Relaxed structures from a DFT study of a free-standing (100) film of 4 cation layers cut from monoclinic (P21/c) HfO2; bare

They can include metastable forms, forms that only their symmetry keeps from distorting, and reference structures, such as a clean host or a free molecule. Many lattices were held, and may come from another functional. Learned potentials proposed many of the starting structures, and made any amorphous part.

A film (8 Hf and 16 O atoms), relaxed in r2SCAN+rVV10:
24
Lattice="5.1829 0 0 0 5.2489 0 0 0 23.2" pbc="T T F"
O 0.92 1.226 7
O 1.691 3.851 7
Hf 2.238 0.208 8.02
Hf 0.372 2.832 8.02
O 3.829 1.509 8.766
O 3.964 4.134 8.766
O 1.342 1.661 9.454
O 1.268 4.286 9.454
Hf 4.926 0.306 10.205
Hf 2.867 2.931 10.205
O 4.382 2.079 11.221
O 3.412 4.703 11.222
O 0.82 0.253 11.98
O 1.79 2.878 11.979
Hf 0.276 2.025 12.995
Hf 2.335 4.65 12.995
O 3.86 0.67 13.746
O 3.934 3.295 13.746
O 1.373 0.823 14.434
O 1.238 3.448 14.434
Hf 2.964 2.125 15.18
Hf 4.83 4.75 15.18
O 4.283 1.107 16.2
O 3.51 3.732 16.2

A film (8 Hf and 16 O atoms), relaxed in r2SCAN+rVV10:
24
Lattice="5.1829 0 0 0 5.2489 0 0 0 23.2" pbc="T T F"
O 0.889 1.221 6.981
O 1.654 3.845 6.981
Hf 2.205 0.2 8.003
Hf 0.339 2.824 8.003
O 3.797 1.501 8.748
O 3.93 4.125 8.749
O 1.309 1.652 9.436
O 1.234 4.276 9.436
Hf 4.891 0.297 10.187
Hf 2.835 2.922 10.187
O 4.348 2.07 11.205
O 3.378 4.694 11.206
O 0.791 0.242 11.958
O 1.752 2.867 11.957
Hf 0.24 1.993 12.981
Hf 2.303 4.618 12.981
O 3.81 0.724 13.719
O 3.915 3.348 13.719
O 1.223 0.72 14.443
O 1.32 3.344 14.443
Hf 2.926 1.969 15.169
Hf 4.799 4.594 15.169
O 3.559 0.443 16.219
O 4.167 3.068 16.219

A film (8 Hf and 16 O atoms), relaxed in r2SCAN+rVV10:
24
Lattice="5.1829 0 0 0 5.2489 0 0 0 23.3" pbc="T T F"
O 1.608 1.86 7.015
O 0.981 4.485 7.015
Hf 2.231 0.328 8.063
Hf 0.358 2.952 8.063
O 3.937 1.577 8.79
O 3.836 4.201 8.79
O 1.348 1.568 9.513
O 1.242 4.192 9.513
Hf 4.917 0.3 10.25
Hf 2.856 2.925 10.251
O 4.369 2.052 11.276
O 3.405 4.676 11.277
O 0.813 0.22 12.024
O 1.776 2.844 12.023
Hf 0.265 1.971 13.05
Hf 2.326 4.595 13.049
O 3.834 0.703 13.787
O 3.939 3.328 13.787
O 1.245 0.693 14.51
O 1.345 3.318 14.51
Hf 2.95 1.943 15.238
Hf 4.823 4.568 15.237
O 3.574 0.41 16.285
O 4.2 3.035 16.285
